Relaxed structures: amorphous Fe60Co20P20

A learned potential made each cell by melting and quenching, and DFT then relaxed it at 0 K.

A cell of the glass, with its volume free (20 Co, 60 Fe and 20 P atoms), relaxed in r2SCAN:
100
Lattice="10.5128 0 0 0 10.5128 0 0 0 10.5128" pbc="T T T"
Fe 7.85 6.1 0.032
Fe 4.521 1.061 0.279
Fe 9.044 8.46 0.358
Fe 10.505 6.463 0.519
Co 6.471 2.326 0.683
Fe 2.654 2.51 0.744
Fe 0.189 3.159 0.669
Fe 2.026 4.996 0.685
Co 0.941 9.25 0.891
P 2.525 0.181 1.089
Fe 5.201 7.08 1.111
P 6.808 8.735 1.066
Fe 8.461 4.096 1.215
Fe 6.07 4.825 1.346
Fe 2.447 7.51 1.609
Fe 4.191 9.275 1.728
P 9.806 10.211 1.794
Co 8.579 1.536 1.862
Co 0.827 1.239 2.083
Fe 6.125 0.417 2.227
P 3.702 5.598 2.204
Fe 7.977 6.787 2.296
Fe 4.343 3.343 2.4
P 10.06 5.19 2.402
Fe 10.319 7.878 2.571
Co 8.132 9.397 2.721
Co 3.527 1.098 2.794
P 6.643 2.817 2.82
Fe 1.757 3.582 2.806
Co 5.949 8.392 3.072
Co 1.358 6.069 3.245
Fe 2.013 9.619 3.294
Fe 9.857 3.044 3.375
Fe 7.799 4.681 3.46
Fe 5.69 6.011 3.585
Fe 3.597 7.466 3.737
Fe 9.573 0.603 3.958
P 4.482 9.743 4.074
Fe 5.331 1.483 4.346
P 1.176 1.728 4.296
Co 3.312 5.085 4.332
P 7.526 7.664 4.43
Co 7.76 2.215 4.632
Fe 9.627 6.317 4.606
P 1.042 7.985 4.569
Co 9.418 8.764 4.716
Fe 3.185 2.858 4.76
Fe 6.96 10.022 4.77
Fe 5.534 3.851 4.978
Fe 0.885 4.038 5.13
Co 2.962 0.614 5.194
P 8.873 4.084 5.314
Co 5.524 8.063 5.497
Fe 0.786 10.317 5.601
Fe 7.112 5.755 5.76
P 4.669 5.961 5.805
Fe 2.957 8.673 5.758
Fe 1.713 6.295 5.925
Fe 9.97 2.128 6.116
Fe 4.839 10.447 6.318
Fe 8.83 10.426 6.293
P 6.717 1.282 6.392
Fe 4.532 2.329 6.735
Fe 3.042 4.429 6.789
Co 8.062 7.846 6.754
Fe 0.17 8.177 6.837
Fe 9.578 5.563 6.869
Fe 1.889 2.014 7.013
Fe 7.502 3.392 7.044
P 0.738 4.097 7.385
Co 5.391 4.555 7.523
Fe 2.341 10.096 7.612
Fe 5.319 7.09 7.674
Fe 6.666 9.743 7.68
P 0.126 0.272 7.823
Co 2.674 7.628 7.877
Fe 7.469 5.776 8.104
P 4.374 9.11 8.053
Fe 8.293 1.32 8.186
Co 1 5.975 8.506
Fe 8.909 9.423 8.545
Fe 5.888 1.641 8.708
Fe 10.379 2.419 8.659
P 3.543 1.942 8.794
Fe 9.387 7.096 8.786
Co 3.494 5.594 8.887
Co 0.681 8.661 9.15
Fe 1.999 3.616 9.178
Fe 9.508 4.564 9.247
Fe 7.004 7.938 9.283
Fe 6.98 3.877 9.493
Fe 1.682 0.885 9.599
P 5.602 5.774 9.635
P 2.135 7.074 9.988
Fe 3.062 9.16 9.987
Fe 5.428 9.59 10.001
Fe 4.51 3.65 10.099
Fe 9.901 0.472 10.184
P 8.564 2.35 10.224
Co 7.457 0.116 10.32

A cell of the glass, with its volume free (20 Co, 60 Fe and 20 P atoms), relaxed in r2SCAN:
100
Lattice="10.4965 0 0 0 10.4965 0 0 0 10.4965" pbc="T T T"
Fe 9.313 6.735 0.032
Fe 6.51 9.54 0.003
P 4.177 9.68 0.02
Fe 2.591 1.184 0.373
Fe 4.157 3.544 0.387
Fe 2.331 5.33 0.35
Fe 4.804 7.47 0.496
P 9.019 1.138 0.623
Co 6.107 5.133 0.732
Co 5.015 1.049 0.77
Fe 10.472 4.678 0.877
Fe 2.563 8.378 0.915
Fe 0.303 2.216 1.112
P 0.798 6.942 1.051
Fe 9.045 9.446 1.063
Fe 0.839 10.154 1.234
P 8.233 5.311 1.284
Co 8.407 3.154 1.479
Fe 7.354 7.386 1.529
Co 2.06 3.471 1.702
Co 7.202 0.852 1.758
Co 5.906 3.046 2.053
Fe 5.175 9.164 2.121
Fe 3.798 2.144 2.505
P 7.394 9.375 2.541
Fe 4.082 4.816 2.603
P 5.456 6.652 2.57
Fe 3.07 10.168 2.563
Fe 1.666 5.643 2.896
Co 9.45 1.11 2.974
Fe 1.043 8.007 3.044
Fe 1.534 1.411 3.051
Fe 9.659 6.087 3.078
Fe 6.999 5.045 3.226
Fe 10.471 3.389 3.255
Co 3.602 7.544 3.412
Fe 5.568 0.815 3.503
P 0.37 9.997 3.496
Fe 7.517 2.558 3.646
Fe 9.073 8.376 3.724
P 2.38 3.472 3.946
Fe 6.342 8.144 4.188
Fe 7.813 0.072 4.429
Fe 4.978 3.311 4.408
P 4.334 9.586 4.413
P 8.856 4.389 4.573
Fe 3.438 1.318 4.899
Fe 3.289 5.436 4.911
Fe 2.067 9.643 4.898
Fe 5.575 6.01 5.032
P 1.979 7.264 4.994
Fe 0.613 4.806 5.143
Fe 8.098 6.416 5.292
Fe 0.995 1.903 5.404
Fe 9.049 2.244 5.47
Co 10.047 10.4 5.483
P 6.581 1.643 5.63
Fe 6.941 3.889 5.724
Fe 10.338 7.432 5.757
Fe 4.036 7.964 5.926
Co 8.202 8.69 5.964
Co 2.805 3.473 6.128
Co 5.821 10.056 6.072
P 4.793 4.397 6.556
P 6.201 7.682 6.651
Co 8.04 0.436 6.865
Fe 1.888 5.906 6.9
Fe 3.611 10.313 6.9
P 1.225 0.01 6.978
Co 4.88 2.163 6.985
Fe 9.289 4.465 7.038
Fe 6.935 5.512 7.344
Co 1.945 8.429 7.257
P 0.985 3.664 7.392
Fe 10.089 1.709 7.592
Fe 4.536 6.344 7.663
Fe 7.546 2.663 7.842
Fe 9.825 9.392 7.776
Fe 2.362 1.71 7.942
Co 8.737 6.932 7.932
P 0.38 7.109 8.046
Co 7.134 9.027 8.067
Fe 5.801 0.511 8.548
Fe 3.091 4.328 8.45
Fe 4.67 8.669 8.453
Fe 5.701 4.115 8.802
Co 0.234 5.147 8.962
Fe 2.385 9.823 9.137
Fe 8.285 0.471 9.154
P 4.254 2.121 9.194
Fe 2.53 7.03 9.181
Fe 8.122 4.75 9.442
Fe 6.625 6.931 9.424
Fe 0.34 0.618 9.578
Co 9.417 2.84 9.59
P 8.501 8.569 9.645
Fe 1.458 3.114 9.731
Co 0.381 8.499 9.815
P 4.397 5.641 9.866
Fe 6.793 2.434 10.297

A cell of the glass, with its volume free (20 Co, 60 Fe and 20 P atoms), relaxed in r2SCAN:
100
Lattice="10.4889 0 0 0 10.4889 0 0 0 10.4889" pbc="T T T"
Fe 6.014 7.037 0.265
Fe 8.876 10.096 0.281
Co 10.142 3.391 0.395
Fe 1.822 1.75 0.622
Fe 6.445 0.042 0.764
Co 9.966 7.564 0.808
Co 8.171 2.087 0.905
Fe 4.009 8.512 0.924
Fe 3.767 6.085 0.994
Fe 3.958 3.484 1.119
P 10.255 1.1 1.279
Fe 1.693 4.37 1.314
Fe 4.192 0.86 1.509
P 8.412 4.173 1.722
Fe 8.023 6.471 1.669
P 6.092 2.211 1.796
Fe 5.981 4.63 1.789
Co 2.22 10.051 1.838
Fe 10.389 9.353 2.045
Fe 7.806 8.844 2.139
Co 10.185 5.382 2.187
Fe 1.489 6.995 2.16
Fe 5.565 6.909 2.641
P 5.493 9.225 2.559
Fe 10.195 2.918 2.742
Fe 8.642 0.637 3.045
Fe 2.508 2.471 2.988
Co 3.525 5.204 3.09
Fe 3.4 8.163 3.175
Co 6.125 0.651 3.393
Fe 0.741 0.794 3.471
Fe 7.637 2.827 3.534
Fe 4.819 2.836 3.617
P 1.406 4.651 3.589
Fe 7.766 5.202 3.727
Fe 3.381 0.307 3.931
Fe 9.903 6.858 3.975
Co 1.2 8.978 3.966
P 9.346 8.976 3.993
Fe 7.405 7.508 4.123
P 5.524 5.019 4.17
Co 1.884 6.627 4.587
Fe 9.876 4.538 4.695
P 9.604 2.132 4.819
Co 5.101 9.259 4.808
Co 1.166 2.886 4.989
Fe 4.454 6.828 4.953
Fe 7.444 9.741 4.96
Fe 3.232 4.52 5.426
P 5.451 0.994 5.492
Co 3.546 2.13 5.514
Fe 2.845 8.796 5.548
Co 9.781 10.423 5.512
Co 7.653 1.434 5.586
Fe 5.89 3.461 5.829
Fe 1.639 0.446 5.864
Fe 7.274 5.818 6.042
P 6.269 7.844 6.1
Fe 0.465 8.207 6.211
Fe 8.361 3.692 6.282
P 9.807 6.173 6.282
P 2.829 6.772 6.682
Fe 8.508 8.184 6.711
Co 3.87 0.138 6.959
P 2.045 2.948 6.961
Fe 4.957 5.598 6.993
Fe 10.258 1.952 7.062
Fe 6.346 9.982 7.13
Co 0.15 4.325 7.237
Fe 4.454 8.327 7.244
Co 8.579 0.099 7.706
Co 6.827 2.094 7.668
P 0.213 10.153 7.662
Fe 4.409 2.938 7.766
Fe 2.815 4.863 7.853
P 6.692 4.339 7.993
Fe 2.061 8.865 7.992
Co 8.673 5.736 8.127
Fe 0.949 6.481 8.097
Fe 6.473 7.009 8.317
Fe 2.008 1.047 8.373
Fe 8.887 3.334 8.797
Fe 9.85 8.339 8.839
Fe 5.248 0.625 8.921
Fe 3.723 7.035 9.097
Fe 1.229 3.392 9.167
Fe 7.395 9.059 9.26
P 7.63 1.066 9.441
Fe 10.104 1.333 9.427
P 5.191 8.816 9.409
Fe 4.907 4.881 9.551
P 3.69 2.011 9.832
Fe 3.248 10.08 9.809
P 2.232 5.439 9.901
P 8.259 7.043 9.917
Fe 6.022 2.762 10.038
Fe 10.287 5.568 10.025
Fe 7.425 4.832 10.21
Fe 0.832 9.863 10.221
Co 1.7 7.698 10.304

A cell of the glass, with its volume free (20 Co, 60 Fe and 20 P atoms), relaxed in r2SCAN:
100
Lattice="10.499 0 0 0 10.499 0 0 0 10.499" pbc="T T T"
Co 0.16 9.298 0.027
Fe 2.629 1.188 0.226
Fe 5.931 4.345 0.2
Fe 3.561 7.829 0.305
Fe 4.757 0.01 0.385
P 6.299 2.066 0.512
Fe 8.594 4.675 0.556
P 6.961 8.793 0.727
Co 8.488 1.97 0.753
P 1.797 3.229 0.9
Fe 0.266 1.007 0.973
Co 0.376 5.143 1.029
Fe 3.158 5.187 1.073
P 5.175 6.455 1.093
Fe 8.692 10.07 1.098
Fe 9.074 7.557 1.421
Fe 4.219 2.651 1.503
Fe 1.1 7.3 1.542
Fe 2.514 9.567 1.727
Fe 6.599 0.47 2.059
Fe 5.167 8.687 2.079
Co 10.239 3.066 2.193
Fe 7.128 6.15 2.189
Fe 7.31 3.32 2.287
Co 1.862 1.369 2.529
Fe 5.049 4.82 2.634
Fe 0.022 9.69 2.627
Fe 3.359 7.07 2.676
Fe 9.251 5.349 2.916
Fe 4.13 0.579 2.955
Fe 8.835 1.091 3.088
Fe 2.236 3.684 3.067
Fe 7.816 8.935 3.212
P 1.573 8.201 3.582
Co 9.896 7.654 3.819
P 3.404 5.313 4.002
P 5.733 9.732 4.044
Fe 4.613 3.044 4.118
P 0.281 4.144 4.135
Co 1.318 6.026 4.057
Fe 5.493 7.037 4.127
Fe 6.587 1.715 4.236
Fe 6.942 4.605 4.268
P 7.888 6.8 4.28
Fe 0.338 1.744 4.438
Co 8.808 3.225 4.361
Fe 3.671 8.883 4.36
P 2.786 1.855 4.521
Fe 1.761 10.273 4.527
Fe 9.661 9.953 4.904
Fe 9.509 5.701 5.537
Fe 7.256 10.251 5.49
Fe 4.485 0.582 5.569
Fe 2.325 3.963 5.566
Fe 4.779 4.974 5.635
P 8.711 1.513 5.731
Fe 3.151 6.883 5.703
Fe 0.95 8.01 5.809
P 6.082 3.238 5.915
Fe 7.028 5.877 6.248
Fe 8.367 8.149 6.168
Co 0.01 3.488 6.254
Fe 1.921 1.525 6.511
Co 5.206 8.556 6.466
P 0.602 10.239 6.624
Co 2.837 9.46 6.731
Fe 8.089 3.781 6.784
Fe 1.115 5.697 6.862
Fe 4.063 2.706 6.972
P 4.936 6.468 7.218
Fe 6.756 1.553 7.303
Fe 8.963 10.366 7.447
P 9.74 6.978 7.531
Co 3.27 5.027 7.627
P 6.854 9.529 7.665
Fe 9.601 2.165 7.86
Fe 4.773 0.005 8.003
Co 5.75 4.219 7.985
Fe 1.553 3.338 8.082
Fe 6.825 7.253 8.102
Fe 3.091 7.586 8.105
Co 0.63 8.611 8.124
Fe 9.829 4.71 8.416
P 3.028 1.378 8.521
Fe 0.858 0.656 8.705
P 7.603 5.137 8.878
Co 5.15 2.064 9.212
Co 7.636 2.947 9.232
Fe 8.497 8.659 9.253
Co 4.68 6.091 9.448
Co 2.764 9.682 9.407
Co 5.424 8.65 9.476
Fe 7.073 0.345 9.626
P 9.332 0.607 9.632
Fe 3.575 3.71 9.605
Fe 1.785 5.477 9.554
Fe 9.969 6.721 9.833
P 1.567 7.758 9.884
Fe 10.414 2.963 10.011
Co 7.175 6.732 10.354
